Relaxed structures from a DFT study of the reaction O-H* + SiH2(NEt2)2 → O-SiH2(NEt2)* + HNEt2 (first ligand exchange) on hydroxylated monoclinic HfO2(-111), with 2.3 terminal OH and 2.3 bridging OH per nm²

They can include metastable forms and reference structures, such as a clean host or a free molecule. Learned potentials proposed many of the starting structures, and made any amorphous part.

A slab (C4H23Hf36NO78Si), relaxed in r2SCAN+rVV10 with the first 45 atoms held:
143
Lattice="11.8704 0 0 -4.9449 11.0328 0 0 0 30" pbc="T T F"
H 5.751 0.775 6.004
H 0.148 4.439 6
H 6.411 8.122 6.001
O 6.536 0.742 6.556
O 0.933 4.409 6.553
O 7.196 8.091 6.554
H 7.313 2.317 6.789
H 1.708 5.995 6.787
H -3.897 9.674 6.787
O 7.827 3.063 7.194
O 2.221 6.74 7.193
O -3.384 10.418 7.194
O 10.59 0.437 7.717
O 4.985 4.115 7.717
O -0.62 7.793 7.717
O 4.18 0.523 7.891
O -1.425 4.201 7.891
O 4.84 7.878 7.891
O 1.743 1.992 8.309
Hf 9.5 2.307 8.263
O 8.008 5.67 8.308
Hf 3.895 5.984 8.263
O 2.403 9.348 8.307
Hf -1.71 9.662 8.263
Hf 6.26 0.164 8.485
O 8.253 0.694 8.528
Hf 3.756 2.563 8.468
Hf 0.655 3.841 8.484
O 2.648 4.372 8.528
Hf -1.849 6.241 8.467
Hf 6.92 7.519 8.484
O -2.957 8.05 8.527
Hf 4.416 9.918 8.467
Hf 0.508 0.409 8.787
Hf 6.774 4.087 8.787
Hf 1.168 7.764 8.787
O 5.817 2.115 9.188
O 0.213 5.793 9.187
O 6.478 9.47 9.187
O -0.555 2.245 9.378
O 5.71 5.923 9.378
O 0.105 9.6 9.378
O 8.502 3.201 9.729
O 2.897 6.879 9.728
O -2.708 10.556 9.728
O 3.7 2.769 10.432
O -1.907 6.445 10.434
O 4.363 10.121 10.436
O 6.614 0.149 10.793
O 1.007 3.828 10.783
O 7.277 7.507 10.793
O 0.207 0.297 10.941
O 6.469 3.974 10.936
O 0.862 7.658 10.946
Hf 5.494 1.976 11.293
Hf -0.112 5.654 11.293
Hf 6.151 9.332 11.293
Hf -0.269 2.278 11.542
Hf 5.997 5.954 11.545
O 4.22 0.416 11.601
O -1.382 4.086 11.611
O 4.887 7.768 11.615
Hf 0.387 9.64 11.586
O 9.626 1.674 11.677
O 4.022 5.362 11.675
Hf 2.903 7.176 11.749
O -1.588 9.036 11.697
Hf 8.511 3.488 11.75
Hf -2.689 10.858 11.751
Hf 8.359 0.116 11.987
Hf 2.757 3.802 11.976
Hf -2.844 7.462 11.99
O 1.769 1.803 12.343
O 8.031 5.459 12.35
O 2.435 9.152 12.352
O 7.232 1.949 12.511
O 1.63 5.633 12.498
O -3.97 9.31 12.519
O 4.555 3.005 12.84
O -1.065 6.657 12.849
O 5.216 10.345 12.853
O -0.282 2.533 13.575
O 5.986 6.215 13.579
O 0.394 9.939 13.606
O 8.805 3.51 13.918
O 3.201 7.198 13.915
O -2.404 10.925 13.94
O 2.427 3.675 14.067
O -3.213 7.305 14.083
O 3.1 11.023 14.083
Hf 1.476 1.7 14.491
Hf 7.744 5.347 14.501
Hf 2.113 9.044 14.495
O 0 5.052 14.749
Hf -3.608 9.293 14.734
O 5.593 1.399 14.8
Hf 7.585 1.92 14.811
Hf 4.505 3.226 14.798
Hf 1.986 5.607 14.804
Hf -1.11 6.867 14.814
O 6.275 8.749 14.804
Hf 5.156 10.566 14.813
O 0.246 0.097 14.995
Hf -1.261 3.458 15.042
O 6.515 3.773 15.011
Hf 4.999 7.147 15.033
O 0.905 7.443 15.01
O -1.52 8.896 15.174
Hf -0.63 10.843 15.176
O 9.667 1.565 15.426
O 4.062 5.258 15.419
O 3.267 1.724 15.55
O -2.348 5.313 15.573
O 3.925 9.017 15.562
O 0.422 2.707 16.107
O 6.685 6.378 16.113
O 1.146 10.071 16.079
H 0.938 3.465 16.494
H 7.215 7.088 16.521
H 1.667 10.816 16.485
O 1.713 5.002 16.734
O -3.62 8.774 16.736
O 7.333 1.323 16.755
H 1.64 0.389 17.04
H 8.153 1.284 17.256
H 2.518 4.96 17.257
H -1.292 7.66 17.296
Si -2.268 8.752 17.623
N -1.529 10.396 17.584
C 2.337 0.375 17.877
H 2.822 1.352 17.889
H 0.806 8.897 18.043
H 5.195 0.362 18.148
C -0.409 10.623 18.56
C 0.397 9.387 18.924
H -2.627 8.458 19.035
C 1.517 0.173 19.145
H -4.091 10.344 19.066
H 0.894 1.059 19.285
H 4.112 0.006 19.478
H -0.201 8.67 19.491
H 1.231 9.689 19.56
H 2.128 0.05 20.04

A slab (C4H23Hf36NO78Si), relaxed in r2SCAN+rVV10 with the first 45 atoms held:
143
Lattice="11.8704 0 0 -4.9449 11.0328 0 0 0 30" pbc="T T F"
H 5.751 0.775 6.004
H 0.148 4.439 6
H 6.411 8.122 6.001
O 6.536 0.742 6.556
O 0.933 4.409 6.553
O 7.196 8.091 6.554
H 7.313 2.317 6.789
H 1.708 5.995 6.787
H -3.897 9.674 6.787
O 7.827 3.063 7.194
O 2.221 6.74 7.193
O -3.384 10.418 7.194
O 10.59 0.437 7.717
O 4.985 4.115 7.717
O -0.62 7.793 7.717
O 4.18 0.523 7.891
O -1.425 4.201 7.891
O 4.84 7.878 7.891
O 1.743 1.992 8.309
Hf 9.5 2.307 8.263
O 8.008 5.67 8.308
Hf 3.895 5.984 8.263
O 2.403 9.348 8.307
Hf -1.71 9.662 8.263
Hf 6.26 0.164 8.485
O 8.253 0.694 8.528
Hf 3.756 2.563 8.468
Hf 0.655 3.841 8.484
O 2.648 4.372 8.528
Hf -1.849 6.241 8.467
Hf 6.92 7.519 8.484
O -2.957 8.05 8.527
Hf 4.416 9.918 8.467
Hf 0.508 0.409 8.787
Hf 6.774 4.087 8.787
Hf 1.168 7.764 8.787
O 5.817 2.115 9.188
O 0.213 5.793 9.187
O 6.478 9.47 9.187
O -0.555 2.245 9.378
O 5.71 5.923 9.378
O 0.105 9.6 9.378
O 8.502 3.201 9.729
O 2.897 6.879 9.728
O -2.708 10.556 9.728
O 3.699 2.766 10.431
O -1.908 6.452 10.437
O 4.362 10.123 10.434
O 6.611 0.144 10.788
O 1.008 3.825 10.784
O 7.283 7.504 10.796
O 0.208 0.295 10.942
O 6.474 3.982 10.938
O 0.864 7.66 10.944
Hf 5.493 1.977 11.292
Hf -0.118 5.656 11.299
Hf 6.152 9.33 11.291
Hf -0.267 2.275 11.541
Hf 6 5.961 11.545
O 4.221 0.417 11.619
O -1.382 4.083 11.603
O 4.886 7.77 11.603
Hf 0.391 9.636 11.579
O 9.628 1.671 11.678
Hf 8.513 3.487 11.75
O 4.025 5.366 11.678
O -1.586 9.035 11.7
Hf 2.903 7.179 11.75
Hf -2.692 10.85 11.752
Hf 8.356 0.114 11.984
Hf 2.757 3.806 11.97
Hf -2.833 7.462 12.011
O 1.779 1.793 12.353
O 8.035 5.468 12.367
O 2.434 9.152 12.359
O 7.231 1.946 12.496
O 1.631 5.637 12.496
O -3.975 9.304 12.515
O 4.559 3.021 12.832
O -1.067 6.642 12.86
O 5.203 10.331 12.858
O -0.274 2.536 13.567
O 5.996 6.255 13.583
O 0.387 9.915 13.598
O 8.805 3.489 13.899
O 3.21 7.199 13.915
O -2.398 10.888 13.958
O 2.434 3.687 14.054
O -3.159 7.339 14.133
O 3.089 11.031 14.085
Hf 1.476 1.7 14.501
Hf 7.748 5.351 14.499
Hf 2.095 9.041 14.51
O 5.606 1.445 14.759
Hf 7.595 1.937 14.806
Hf 4.503 3.262 14.789
O 0.012 5.028 14.753
Hf 2.001 5.603 14.804
O 6.267 8.77 14.842
Hf -3.671 9.322 14.767
Hf 5.126 10.579 14.815
Hf -1.088 6.778 14.864
O 0.217 0.119 14.954
Hf -1.263 3.425 15.045
O 6.518 3.798 14.992
Hf 4.993 7.152 15.045
O 0.92 7.417 15.018
Hf -0.6 10.941 15.107
O -1.382 8.881 15.308
O 9.665 1.56 15.427
O 4.072 5.274 15.423
O 3.27 1.764 15.535
O 9.52 5.231 15.553
O 3.912 9.018 15.563
O 0.428 2.693 16.099
O 6.7 6.384 16.112
O 1.121 10.097 16.08
H 0.944 3.446 16.498
H 1.636 10.815 16.525
H 7.241 7.048 16.574
O 7.316 1.385 16.745
O 1.719 4.968 16.718
O -3.452 8.921 16.727
H -1.547 10.515 16.833
H -1.538 7.283 16.936
Si -1.825 8.845 16.984
H 8.098 1.365 17.303
H 2.491 4.946 17.29
H 1.057 7.485 17.693
H 5.402 0.185 18.599
N -1.167 8.954 18.557
C 1.013 7.726 18.756
H 1.57 8.65 18.912
H -2.02 10.828 18.853
H -0.956 6.917 19.016
C -0.438 7.862 19.204
H 1.506 6.919 19.304
C -1.294 10.177 19.345
C 0.005 10.946 19.555
H 4.758 0.831 20.116
H 0.732 10.359 20.118
H -0.484 8.029 20.285
H -1.729 9.917 20.318

A slab (C4H23Hf36NO78Si), relaxed in r2SCAN+rVV10 with the first 45 atoms held:
143
Lattice="11.8704 0 0 -4.9449 11.0328 0 0 0 30" pbc="T T F"
H 5.751 0.775 6.004
H 0.148 4.439 6
H 6.411 8.122 6.001
O 6.536 0.742 6.556
O 0.933 4.409 6.553
O 7.196 8.091 6.554
H 7.313 2.317 6.789
H 1.708 5.995 6.787
H -3.897 9.674 6.787
O 7.827 3.063 7.194
O 2.221 6.74 7.193
O -3.384 10.418 7.194
O 10.59 0.437 7.717
O 4.985 4.115 7.717
O -0.62 7.793 7.717
O 4.18 0.523 7.891
O -1.425 4.201 7.891
O 4.84 7.878 7.891
O 1.743 1.992 8.309
Hf 9.5 2.307 8.263
O 8.008 5.67 8.308
Hf 3.895 5.984 8.263
O 2.403 9.348 8.307
Hf -1.71 9.662 8.263
Hf 6.26 0.164 8.485
O 8.253 0.694 8.528
Hf 3.756 2.563 8.468
Hf 0.655 3.841 8.484
O 2.648 4.372 8.528
Hf -1.849 6.241 8.467
Hf 6.92 7.519 8.484
O -2.957 8.05 8.527
Hf 4.416 9.918 8.467
Hf 0.508 0.409 8.787
Hf 6.774 4.087 8.787
Hf 1.168 7.764 8.787
O 5.817 2.116 9.188
O 0.213 5.793 9.187
O 6.478 9.47 9.187
O -0.556 2.245 9.378
O 5.71 5.923 9.378
O 0.104 9.6 9.378
O 8.502 3.201 9.728
O 2.897 6.879 9.728
O -2.708 10.556 9.728
O 3.7 2.768 10.433
O -1.906 6.445 10.433
O 4.361 10.12 10.435
O 6.613 0.148 10.793
O 1.008 3.828 10.782
O 7.276 7.507 10.792
O 0.206 0.297 10.94
O 6.468 3.974 10.936
O 0.863 7.66 10.946
Hf 5.494 1.976 11.292
Hf -0.111 5.654 11.292
Hf 6.15 9.333 11.292
Hf -0.269 2.277 11.541
Hf 5.997 5.953 11.545
O 4.221 0.415 11.601
O -1.382 4.087 11.608
O 4.887 7.769 11.615
Hf 0.387 9.641 11.593
O 9.625 1.675 11.677
Hf 8.511 3.488 11.75
O 4.022 5.361 11.676
O -1.587 9.037 11.699
Hf 2.902 7.178 11.751
Hf -2.687 10.858 11.751
Hf 8.357 0.115 11.988
Hf 2.757 3.801 11.977
Hf -2.845 7.462 11.985
O 1.77 1.802 12.343
O 8.031 5.46 12.347
O 2.431 9.152 12.358
O 7.231 1.948 12.511
O 1.631 5.634 12.497
O -3.969 9.311 12.515
O 4.557 3 12.844
O -1.064 6.659 12.845
O 5.215 10.348 12.849
O -0.278 2.538 13.571
O 5.985 6.213 13.578
O 0.395 9.947 13.617
O 8.806 3.515 13.917
O 3.2 7.201 13.917
O -2.401 10.922 13.942
O 2.427 3.677 14.065
O -3.21 7.306 14.075
O 3.097 11.021 14.084
Hf 1.473 1.698 14.492
Hf 7.743 5.349 14.501
Hf 2.11 9.046 14.506
O 0 5.054 14.742
Hf -3.61 9.289 14.727
O 5.596 1.4 14.831
Hf 7.591 1.921 14.808
Hf 4.504 3.229 14.8
Hf 1.986 5.607 14.802
Hf -1.109 6.869 14.807
O 6.272 8.747 14.788
Hf 5.155 10.564 14.81
O 0.247 0.093 14.996
Hf -1.259 3.461 15.038
O 6.516 3.773 15.009
Hf 4.999 7.148 15.032
O 0.903 7.442 15.004
O -1.525 8.895 15.191
Hf -0.636 10.849 15.189
O 9.683 1.565 15.406
O 4.062 5.256 15.418
O 3.259 1.728 15.548
O -2.346 5.32 15.572
O 3.926 9.019 15.565
O 0.421 2.709 16.105
O 6.685 6.379 16.109
O 1.13 10.056 16.113
H 0.938 3.466 16.492
H 7.217 7.092 16.514
H 1.662 10.794 16.51
O 7.395 1.319 16.744
O 1.71 4.999 16.73
O -3.644 8.734 16.72
H 1.485 0.293 17.142
H 8.228 1.278 17.222
H 2.511 4.964 17.26
H -1.249 7.756 17.371
Si -2.308 8.785 17.629
N -1.599 10.441 17.59
H 2.682 1.398 17.752
C 2.262 0.406 17.9
H 5.331 1.312 17.882
H 0.277 9.831 18.279
C -0.511 10.504 18.616
C 4.996 0.866 18.82
H -2.686 8.525 19.043
C 1.606 0.321 19.272
H 4.276 1.535 19.295
H 0.901 1.151 19.354
H -3.895 10.429 19.415
H 5.872 0.809 19.466
H -0.884 10.119 19.573
H 2.323 0.417 20.087

A slab (C4H23Hf36NO78Si), relaxed in r2SCAN+rVV10 with the first 45 atoms held:
143
Lattice="11.8704 0 0 -4.9449 11.0328 0 0 0 30" pbc="T T F"
H 5.751 0.775 6.004
H 0.148 4.439 6
H 6.411 8.122 6.001
O 6.536 0.742 6.556
O 0.933 4.409 6.553
O 7.196 8.091 6.554
H 7.313 2.317 6.789
H 1.708 5.995 6.787
H -3.897 9.674 6.787
O 7.827 3.063 7.194
O 2.221 6.74 7.193
O -3.384 10.418 7.194
O 10.59 0.437 7.717
O 4.985 4.115 7.717
O -0.62 7.793 7.717
O 4.18 0.523 7.891
O -1.425 4.201 7.891
O 4.84 7.878 7.891
O 1.743 1.992 8.309
Hf 9.5 2.307 8.263
O 8.008 5.67 8.308
Hf 3.895 5.984 8.263
O 2.403 9.348 8.307
Hf -1.71 9.662 8.263
Hf 6.26 0.164 8.485
O 8.253 0.694 8.528
Hf 3.756 2.563 8.468
Hf 0.655 3.841 8.484
O 2.648 4.372 8.528
Hf -1.849 6.241 8.467
Hf 6.92 7.519 8.484
O -2.957 8.05 8.527
Hf 4.416 9.918 8.467
Hf 0.508 0.409 8.787
Hf 6.774 4.087 8.787
Hf 1.168 7.764 8.787
O 5.817 2.116 9.188
O 0.213 5.793 9.187
O 6.478 9.47 9.187
O -0.556 2.245 9.378
O 5.71 5.923 9.378
O 0.104 9.6 9.378
O 8.502 3.201 9.728
O 2.897 6.879 9.728
O -2.708 10.556 9.728
O 3.69 2.767 10.436
O -1.889 6.471 10.44
O 4.371 10.137 10.425
O 6.61 0.159 10.765
O 1.02 3.853 10.796
O 7.285 7.507 10.809
O 0.197 0.296 10.935
O 6.471 3.983 10.95
O 0.857 7.639 10.945
Hf 5.494 1.98 11.278
Hf -0.114 5.653 11.295
Hf 6.161 9.333 11.293
Hf -0.27 2.287 11.528
O -1.393 4.093 11.546
Hf 0.392 9.632 11.517
O 4.224 0.409 11.604
Hf 5.984 5.964 11.599
O 4.882 7.767 11.554
O 9.632 1.688 11.707
O 4.006 5.35 11.693
Hf 2.921 7.18 11.732
O -1.574 9.029 11.728
Hf 8.509 3.507 11.771
Hf -2.7 10.868 11.777
Hf 8.36 0.128 11.958
Hf 2.749 3.772 12.014
Hf -2.851 7.466 12.002
O 1.732 1.798 12.342
O 2.43 9.17 12.295
O 8.032 5.482 12.367
O 7.219 1.949 12.507
O -3.968 9.324 12.525
O 1.637 5.629 12.581
O 4.547 2.976 12.831
O 5.187 10.328 12.835
O -1.076 6.574 12.886
O -0.276 2.684 13.551
O 5.982 6.26 13.621
O 0.407 9.899 13.552
O 3.284 7.273 13.834
O 8.798 3.536 13.928
O -2.37 10.933 13.99
O 3.065 11.03 14.045
O 2.42 3.62 14.131
O -3.176 7.348 14.1
Hf 2.19 9.055 14.449
Hf 7.725 5.378 14.511
Hf 1.327 1.77 14.581
Hf 2.082 5.712 14.746
O 5.527 1.358 14.83
Hf 7.596 1.926 14.789
Hf 4.534 3.212 14.779
Hf -1.086 6.88 14.833
O 0.907 7.503 14.803
O 6.235 8.735 14.827
Hf -3.652 9.279 14.814
Hf 5.146 10.579 14.791
O 0.212 0.075 14.923
O 6.508 3.756 14.969
Hf -0.567 10.696 15.017
Hf -1.204 3.474 15.127
O 0.14 5.155 15.134
O 4.117 5.139 15.171
Hf 4.911 7.153 15.194
O 9.632 1.575 15.386
O -1.526 8.878 15.439
O -2.33 5.344 15.57
O 3.921 9.109 15.575
O 3.163 1.667 15.845
O 0.328 2.611 16.04
O 6.665 6.363 16.148
O 1.134 9.985 16.092
O 2.994 6.743 16.446
H 1.63 10.754 16.48
H 7.179 7.096 16.558
O 7.306 1.311 16.72
O -3.869 8.779 16.772
H 2.555 7.495 16.86
H 8.113 1.262 17.24
H 4.641 3.017 17.238
H -3.043 8.705 17.258
Si 3.642 1.905 17.426
H 2.379 4.242 17.654
H 4.277 0.619 17.827
H 0.712 0.288 17.918
H 0.894 3.694 18.381
H -0.166 1.674 18.546
C 1.976 3.732 18.537
N 2.51 2.367 18.572
C 0.514 0.868 18.822
C 1.804 1.408 19.425
H 0.011 0.214 19.539
H 2.487 0.58 19.639
H 1.92 5.549 19.693
C 2.338 4.543 19.771
H 3.421 4.629 19.867
H 1.601 1.89 20.387
H 1.948 4.089 20.683
